Relaxed crystal structures

InAl4Sb5 (Imm2), relaxed in r2SCAN+rVV10:
{"group": "Imm2", "cell": {"a": 4.401, "b": 22.021, "c": 6.23}, "sites": [["In", "2a", 0, 0, 0], ["Al", "4d", 0, 0.2021, 0.0005], ["Al", "4d", 0, 0.3975, 0.9989], ["Sb", "2b", 0, 0.5, 0.2244], ["Sb", "4d", 0, 0.1053, 0.2564], ["Sb", "4d", 0, 0.3, 0.2548]]}
